Relaxed point defects in Mg2C3 (Pnnm)

Each is one defect in a periodic cell, named by the atoms that it adds and removes. Nearby atoms may have rearranged, and its site needn't be the most stable one. Unless it was free, the lattice is the bulk crystal's, which may come from another functional.

One interstitial P atom (C48Mg32P, charge -3), loosely relaxed in r2SCAN:
81
Lattice="-10.5282 0 0 -5.2641 -6.4013 7.435 -5.2641 6.4013 7.435" pbc="T T T"
Mg -7.37 -1.3 3.567
Mg -12.564 -1.357 3.731
C -4.128 -0.751 3.659
C -9.473 -0.744 3.697
C -10.557 0.015 3.704
C -5.225 -0.021 3.721
C -11.64 0.766 3.722
Mg -3.208 1.356 3.678
C -6.319 0.715 3.769
Mg -8.418 1.253 3.939
C -14.115 -4.031 5.16
C -13.09 -3.243 5.299
C -6.938 -2.401 5.287
C -7.972 -3.194 5.399
Mg -11.139 -4.508 5.531
Mg -4.691 -1.834 5.487
C -14.248 2.502 5.545
Mg -5.796 -4.52 5.573
C -9.027 -4.007 5.587
C -12.057 -2.415 5.565
Mg -9.949 -1.912 5.564
Mg -5.803 1.836 5.627
Mg -11.095 1.867 5.579
C -13.152 3.237 5.587
C -7.909 3.171 5.612
C -6.813 3.909 5.564
C -12.05 3.967 5.645
Mg -9.959 4.519 5.589
Mg -4.73 4.572 5.604
C -9.009 2.444 5.674
C -10.581 -6.384 7.431
C -6.509 -5.902 7.431
C -11.646 -5.599 7.429
Mg -8.508 -5.096 7.43
Mg -13.764 -4.889 7.429
P -15.551 -3.153 7.427
Mg -7.191 -1.503 7.43
Mg -12.651 -1.379 7.432
C -9.416 -0.824 7.432
C -14.557 -0.393 7.439
C -10.485 -0.042 7.431
C -15.723 0.177 7.433
C -6.424 0.721 7.428
C -11.536 0.768 7.43
Mg -8.467 1.227 7.43
Mg -13.591 1.476 7.431
Mg -7.434 4.957 7.432
Mg -12.616 5.156 7.431
C -9.521 5.622 7.432
C -14.683 5.696 7.431
C -5.358 6.287 7.431
Mg -16.331 1.836 9.231
C -9.009 2.444 9.187
C -7.909 3.171 9.25
C -12.049 3.967 9.217
Mg -16.325 -4.52 9.287
Mg -11.139 -4.507 9.328
C -9.026 -4.006 9.273
C -12.057 -2.417 9.299
Mg -9.949 -1.913 9.299
Mg -11.095 1.867 9.281
C -14.248 2.504 9.317
C -13.152 3.238 9.275
C -6.813 3.909 9.3
Mg -9.958 4.519 9.275
Mg -15.259 4.573 9.259
Mg -15.218 -1.833 9.374
C -7.971 -3.193 9.461
C -13.091 -3.244 9.563
C -6.937 -2.401 9.573
C -14.118 -4.03 9.7
Mg -8.417 1.252 10.921
Mg -12.565 -1.358 11.133
C -15.753 -0.022 11.14
C -16.846 0.715 11.089
C -11.64 0.766 11.139
C -14.656 -0.752 11.207
C -9.473 -0.745 11.166
C -10.556 0.014 11.158
Mg -13.736 1.355 11.182
Mg -17.897 -1.301 11.294

One interstitial P atom (C48Mg32P, charge -1), loosely relaxed in r2SCAN:
81
Lattice="-10.5282 0 0 -5.2641 -6.4013 7.435 -5.2641 6.4013 7.435" pbc="T T T"
Mg -12.608 -1.32 3.489
C -4.162 -0.77 3.646
Mg -7.362 -1.398 3.731
C -5.276 -0.058 3.728
C -9.458 -0.8 3.755
C -10.537 -0.042 3.758
C -6.385 0.649 3.809
C -11.628 0.715 3.756
Mg -8.474 1.269 3.796
Mg -3.193 1.313 3.774
C -12.106 -2.517 5.167
C -13.206 -3.227 5.325
C -14.292 -3.955 5.545
Mg -4.752 -1.904 5.503
Mg -11.071 1.907 5.55
C -12.066 3.946 5.527
Mg -9.948 4.554 5.544
Mg -5.837 -4.564 5.593
C -9 -4 5.612
C -7.92 -3.238 5.6
C -6.834 -2.476 5.587
Mg -5.839 1.885 5.577
C -14.26 2.466 5.597
C -8.975 2.486 5.571
C -13.161 3.207 5.556
C -7.875 3.223 5.584
C -6.777 3.954 5.595
Mg -4.684 4.556 5.551
Mg -11.132 -4.575 5.705
Mg -10.016 -1.932 5.663
Mg -12.733 -0.959 6.741
C -14.752 -0.661 7.289
C -15.771 -6.392 7.44
Mg -7.325 -1.285 7.421
C -9.396 -0.62 7.433
C -10.503 0.091 7.414
C -5.312 0.091 7.37
C -11.612 0.838 7.386
Mg -8.469 1.425 7.437
Mg -12.646 5.006 7.419
Mg -7.277 5.077 7.392
C -14.697 5.644 7.427
C -9.342 5.608 7.394
C -10.501 6.261 7.44
C -11.644 -5.902 7.492
C -6.337 -5.647 7.452
Mg -8.448 -5.107 7.458
Mg -13.61 -4.897 7.495
C -6.391 0.832 7.47
Mg -13.756 1.436 7.497
P -11.811 -2.863 7.778
C -6.787 -2.424 9.24
Mg -15.153 -1.879 9.176
Mg -9.98 -1.93 9.239
C -7.887 3.201 9.246
C -6.784 3.925 9.174
Mg -9.963 4.518 9.232
Mg -10.998 -4.724 9.335
Mg -16.415 -4.551 9.326
C -8.91 -4.013 9.347
C -7.857 -3.209 9.292
Mg -11.086 1.843 9.298
C -8.984 2.466 9.319
C -13.167 3.186 9.327
C -12.067 3.915 9.293
Mg -15.225 4.54 9.282
C -14.362 -4.005 9.439
Mg -16.377 1.872 9.355
C -14.276 2.46 9.358
C -13.22 -3.389 9.626
C -12.037 -2.774 9.731
Mg -17.842 -1.344 11.099
C -14.694 -0.759 11.092
C -9.43 -0.759 11.105
C -15.791 -0.016 11.143
C -10.523 -0.017 11.124
C -11.622 0.73 11.149
Mg -12.588 -1.326 11.218
C -16.883 0.726 11.198
Mg -13.744 1.317 11.181
Mg -8.462 1.329 11.156

One interstitial P atom (C48Mg32P, charge +1), loosely relaxed in r2SCAN:
81
Lattice="-10.5282 0 0 -5.2641 -6.4013 7.435 -5.2641 6.4013 7.435" pbc="T T T"
Mg -7.331 -1.334 3.732
C -9.462 -0.75 3.725
C -5.3 -0.016 3.709
C -6.391 0.737 3.665
Mg -12.642 -1.4 3.769
C -4.212 -0.764 3.754
C -10.573 -0.035 3.778
Mg -8.483 1.3 3.753
Mg -3.284 1.278 3.762
C -11.697 0.666 3.857
C -3.703 -3.89 5.062
C -13.131 -3.217 5.32
Mg -5.806 -4.42 5.377
Mg -10.987 -4.545 5.504
Mg -5.859 1.815 5.55
Mg -4.739 4.451 5.52
C -8.935 -3.969 5.595
C -7.869 -3.181 5.587
C -12.047 -2.519 5.637
C -6.805 -2.401 5.583
Mg -9.958 -1.874 5.605
Mg -11.122 1.824 5.647
C -14.275 2.437 5.584
C -9.019 2.43 5.573
C -13.174 3.169 5.6
C -7.926 3.164 5.564
C -12.069 3.905 5.623
C -6.825 3.908 5.553
Mg -9.96 4.525 5.601
Mg -4.684 -1.859 5.659
Mg -13.519 -5.36 6.625
C -11.569 -5.795 7.295
C -15.794 0.027 7.442
C -6.387 0.737 7.409
Mg -8.482 1.279 7.368
Mg -7.305 4.859 7.445
C -14.749 5.528 7.385
C -10.422 6.344 7.369
C -15.614 -6.316 7.505
Mg -8.321 -5.016 7.471
Mg -12.618 -1.367 7.461
Mg -7.347 -1.345 7.464
C -9.462 -0.788 7.467
C -14.672 -0.667 7.485
C -10.554 -0.035 7.471
C -11.641 0.717 7.474
Mg -13.725 1.344 7.451
Mg -12.559 4.94 7.496
C -9.285 5.68 7.462
C -5.926 -5.235 7.605
P -15.053 -3.888 7.773
C -9.011 2.464 9.114
Mg -11.142 -4.615 9.201
C -7.912 3.183 9.227
C -9.018 -4.002 9.306
C -7.971 -3.185 9.349
C -12.098 -2.532 9.344
Mg -9.959 -1.901 9.329
Mg -15.358 -1.718 9.335
Mg -16.358 1.854 9.254
Mg -11.11 1.856 9.271
C -14.264 2.466 9.299
C -13.162 3.197 9.319
C -12.053 3.924 9.345
C -6.812 3.921 9.337
Mg -15.251 4.515 9.347
Mg -9.943 4.54 9.323
C -6.93 -2.369 9.401
C -13.234 -3.151 9.492
C -14.426 -3.774 9.559
Mg -16.539 -4.387 9.723
Mg -8.448 1.282 10.857
C -16.908 0.744 11.099
C -11.652 0.721 11.133
Mg -13.736 1.342 11.149
Mg -12.641 -1.335 11.18
C -9.459 -0.756 11.182
C -14.709 -0.716 11.22
C -15.806 0.012 11.156
C -10.557 -0.017 11.163
Mg -17.885 -1.324 11.254

One interstitial P atom (C48Mg32P, charge +3), loosely relaxed in r2SCAN:
81
Lattice="-10.5282 0 0 -5.2641 -6.4013 7.435 -5.2641 6.4013 7.435" pbc="T T T"
Mg -7.342 -1.322 3.648
Mg -12.65 -1.33 3.707
C -9.446 -0.727 3.689
C -4.205 -0.74 3.705
C -10.555 -0.013 3.738
C -5.299 0.01 3.69
C -6.387 0.762 3.685
Mg -8.472 1.324 3.68
C -11.676 0.695 3.807
Mg -3.255 1.329 3.771
Mg -5.976 -4.446 5.256
C -7.917 -3.168 5.533
C -6.854 -2.382 5.502
C -8.997 2.44 5.524
C -7.904 3.182 5.522
C -6.805 3.926 5.52
Mg -4.724 4.501 5.504
Mg -11.02 -4.618 5.588
C -8.97 -3.97 5.56
C -12.078 -2.517 5.594
Mg -9.915 -1.855 5.553
Mg -4.809 -1.675 5.586
Mg -11.105 1.851 5.6
Mg -5.858 1.85 5.565
C -14.282 2.479 5.582
C -13.171 3.197 5.577
C -12.054 3.915 5.571
Mg -9.95 4.529 5.556
C -13.177 -3.169 5.743
C -14.321 -3.925 5.873
C -15.673 -6.244 7.432
C -11.506 -5.795 7.431
Mg -13.484 -5.335 7.431
C -5.954 -5.125 7.431
Mg -8.343 -5.006 7.43
P -15.376 -3.622 7.431
Mg -7.356 -1.334 7.431
Mg -12.618 -1.233 7.431
C -9.469 -0.789 7.431
C -14.669 -0.63 7.431
C -10.547 -0.016 7.431
C -5.276 0.059 7.431
C -11.621 0.758 7.431
C -6.4 0.756 7.431
Mg -8.503 1.317 7.429
Mg -13.726 1.402 7.43
Mg -7.298 4.805 7.432
Mg -12.515 4.898 7.431
C -14.8 5.613 7.431
C -9.248 5.642 7.431
C -10.371 6.319 7.431
C -14.32 -3.925 8.988
C -13.177 -3.169 9.119
Mg -11.019 -4.617 9.274
C -8.969 -3.97 9.3
C -7.916 -3.168 9.329
C -12.078 -2.517 9.268
Mg -9.915 -1.854 9.309
Mg -15.336 -1.675 9.276
Mg -16.386 1.851 9.295
Mg -11.104 1.852 9.261
C -8.997 2.44 9.337
C -14.282 2.478 9.279
C -13.171 3.197 9.284
C -7.904 3.182 9.34
C -12.054 3.915 9.29
C -6.805 3.926 9.343
Mg -9.95 4.528 9.306
C -6.853 -2.382 9.36
Mg -15.252 4.499 9.357
Mg -16.504 -4.446 9.607
C -10.555 -0.013 11.123
C -11.676 0.695 11.054
Mg -13.783 1.329 11.09
Mg -17.87 -1.322 11.214
Mg -12.649 -1.33 11.156
C -14.733 -0.74 11.156
C -9.446 -0.727 11.173
C -15.827 0.01 11.171
C -16.915 0.762 11.175
Mg -8.472 1.324 11.181

One interstitial P atom (C48Mg32P, atomic moments summing to 0.5 μB), loosely relaxed in r2SCAN:
81
Lattice="-10.5282 0 0 -5.2641 -6.4013 7.435 -5.2641 6.4013 7.435" pbc="T T T"
Mg -5.691 1.639 1.977
Mg -12.606 -1.321 3.491
C -4.165 -0.761 3.647
Mg -7.361 -1.396 3.721
C -9.451 -0.784 3.73
C -5.276 -0.05 3.743
C -10.535 -0.034 3.752
C -11.631 0.715 3.77
C -6.385 0.661 3.832
Mg -8.477 1.266 3.837
Mg -3.183 1.32 3.806
C -12.098 -2.503 5.191
C -13.201 -3.221 5.331
C -14.283 -3.952 5.532
Mg -4.759 -1.9 5.497
C -12.064 3.959 5.546
Mg -9.952 4.554 5.539
Mg -11.116 -4.587 5.598
Mg -5.842 -4.57 5.575
C -9.006 -3.991 5.599
C -7.921 -3.236 5.587
C -6.832 -2.481 5.576
Mg -9.989 -1.917 5.613
Mg -11.081 1.903 5.575
Mg -5.829 1.887 5.606
C -14.252 2.47 5.62
C -8.981 2.49 5.593
C -13.156 3.215 5.579
C -7.878 3.224 5.594
C -6.777 3.953 5.595
Mg -4.678 4.56 5.56
Mg -12.729 -0.987 6.726
C -14.736 -0.7 7.306
C -15.778 -6.38 7.438
C -6.352 -5.644 7.446
Mg -7.323 -1.303 7.414
C -9.397 -0.654 7.425
C -10.506 0.055 7.417
C -5.295 0.058 7.382
C -11.621 0.792 7.399
Mg -8.462 1.398 7.438
Mg -12.627 5.045 7.422
Mg -7.288 5.079 7.389
C -9.372 5.629 7.404
C -14.69 5.677 7.427
C -10.495 6.325 7.44
C -11.629 -5.803 7.48
Mg -8.449 -5.07 7.45
Mg -13.644 -4.928 7.47
C -6.372 0.802 7.475
Mg -13.751 1.419 7.504
P -11.798 -2.915 7.831
C -6.788 -2.43 9.25
Mg -15.191 -1.853 9.204
C -7.888 3.201 9.235
C -6.787 3.93 9.168
Mg -9.964 4.508 9.245
Mg -16.455 -4.573 9.337
C -7.858 -3.211 9.307
Mg -9.947 -1.929 9.251
Mg -11.09 1.846 9.287
Mg -16.367 1.88 9.337
C -8.985 2.463 9.302
C -13.162 3.197 9.315
C -12.065 3.931 9.28
Mg -15.221 4.543 9.27
C -14.394 -4.02 9.446
C -8.912 -4.013 9.367
C -14.267 2.466 9.352
C -13.277 -3.388 9.604
C -12.073 -2.764 9.67
Mg -17.849 -1.35 11.115
C -14.684 -0.756 11.097
C -9.433 -0.766 11.104
C -15.785 -0.02 11.127
C -10.524 -0.019 11.117
C -11.62 0.729 11.136
Mg -8.467 1.321 11.132
Mg -12.575 -1.325 11.225
C -16.885 0.715 11.16
Mg -13.732 1.322 11.169

One interstitial P atom (C48Mg32P, charge +2, atomic moments summing to 0.5 μB), loosely relaxed in r2SCAN:
81
Lattice="-10.5282 0 0 -5.2641 -6.4013 7.435 -5.2641 6.4013 7.435" pbc="T T T"
Mg -11.294 1.921 2.288
Mg -7.321 -1.346 3.722
C -4.204 -0.782 3.745
C -9.435 -0.742 3.725
C -5.289 -0.025 3.706
C -6.372 0.739 3.673
Mg -8.46 1.301 3.652
Mg -12.627 -1.395 3.755
C -10.549 -0.039 3.792
Mg -3.27 1.269 3.806
C -11.684 0.649 3.885
Mg -5.795 -4.472 5.314
C -14.186 -3.984 5.342
Mg -11.033 -4.573 5.521
C -13.098 -3.235 5.462
C -8.997 2.43 5.494
C -7.905 3.174 5.532
Mg -4.722 4.483 5.535
C -8.964 -3.978 5.567
C -7.886 -3.213 5.559
C -12.015 -2.495 5.613
C -6.806 -2.446 5.557
Mg -9.933 -1.878 5.596
Mg -4.698 -1.86 5.613
Mg -11.106 1.833 5.644
Mg -5.852 1.83 5.554
C -14.274 2.451 5.603
C -13.17 3.18 5.615
C -12.062 3.911 5.631
C -6.808 3.92 5.563
Mg -9.953 4.521 5.599
Mg -13.565 -5.151 7.159
C -11.572 -5.757 7.366
Mg -8.384 -5.019 7.442
Mg -12.597 -1.319 7.41
C -5.262 0.015 7.427
C -6.371 0.737 7.406
Mg -8.476 1.296 7.374
C -14.776 5.624 7.444
C -10.441 6.351 7.407
C -15.69 -6.268 7.49
C -6.04 -5.212 7.532
Mg -7.332 -1.355 7.458
C -9.442 -0.786 7.458
C -14.672 -0.699 7.464
C -10.533 -0.032 7.463
C -11.623 0.719 7.464
Mg -13.722 1.352 7.456
Mg -7.324 4.866 7.451
Mg -12.552 4.958 7.482
C -9.318 5.662 7.455
P -15.542 -3.653 7.685
C -14.341 -3.964 9.076
Mg -11.065 -4.632 9.243
C -13.207 -3.205 9.184
C -8.994 2.446 9.194
C -8.99 -4.001 9.336
C -12.1 -2.543 9.314
Mg -9.934 -1.878 9.319
Mg -16.362 1.854 9.261
Mg -11.1 1.851 9.263
C -14.266 2.464 9.293
C -13.163 3.195 9.307
C -7.899 3.181 9.267
C -12.055 3.925 9.328
C -6.802 3.926 9.333
Mg -9.948 4.527 9.313
C -7.946 -3.186 9.39
C -6.888 -2.39 9.439
Mg -15.341 -1.668 9.356
Mg -15.243 4.507 9.376
Mg -8.439 1.29 10.992
C -10.547 -0.028 11.141
C -16.885 0.729 11.103
C -11.651 0.702 11.091
Mg -13.744 1.328 11.127
Mg -12.626 -1.344 11.176
C -14.696 -0.751 11.215
C -9.45 -0.762 11.18
C -15.792 -0.009 11.161
Mg -17.879 -1.323 11.274
